Relaxed structures: Na4SrCS

In Na4SrCS, every Na atom was replaced by Li or Ag. Each began in the structure of Na4SrCS, and the atoms and the lattice relaxed within its symmetry.

Na4SrCS (P-6m2), unstable to distortion according to a learned potential, relaxed in r2SCAN (VASP):
{"group": "P-6m2", "cell": {"a": 4.736, "c": 8.421}, "sites": [["C", "1f", "2/3", "1/3", 0.5], ["Na", "2h", "1/3", "2/3", 0.318], ["Na", "2i", "2/3", "1/3", 0.1611], ["S", "1c", "1/3", "2/3", 0], ["Sr", "1b", 0, 0, 0.5]]}

Li4SrCS (P-6m2), unstable to distortion according to a learned potential, relaxed in r2SCAN (VASP) (doubtful):
{"group": "P-6m2", "cell": {"a": 4.518, "c": 6.944}, "sites": [["C", "1f", "2/3", "1/3", 0.5], ["Li", "2h", "1/3", "2/3", 0.321], ["Li", "2i", "2/3", "1/3", 0.1856], ["S", "1c", "1/3", "2/3", 0], ["Sr", "1b", 0, 0, 0.5]]}

Ag4SrCS (P-6m2), unstable to distortion according to a learned potential, relaxed in r2SCAN (VASP):
{"group": "P-6m2", "cell": {"a": 4.779, "c": 7.474}, "sites": [["Ag", "2h", "1/3", "2/3", 0.3192], ["Ag", "2i", "2/3", "1/3", 0.2031], ["C", "1f", "2/3", "1/3", 0.5], ["S", "1c", "1/3", "2/3", 0], ["Sr", "1b", 0, 0, 0.5]]}

Ag4SrCS (P-6m2), held on the lattice of Na4SrCS, relaxed in r2SCAN (VASP):
{"group": "P-6m2", "cell": {"a": 4.736, "c": 8.422}, "sites": [["Ag", "2h", "1/3", "2/3", 0.2951], ["Ag", "2i", "2/3", "1/3", 0.2336], ["C", "1f", "2/3", "1/3", 0.5], ["S", "1c", "1/3", "2/3", 0], ["Sr", "1b", 0, 0, 0.5]]}
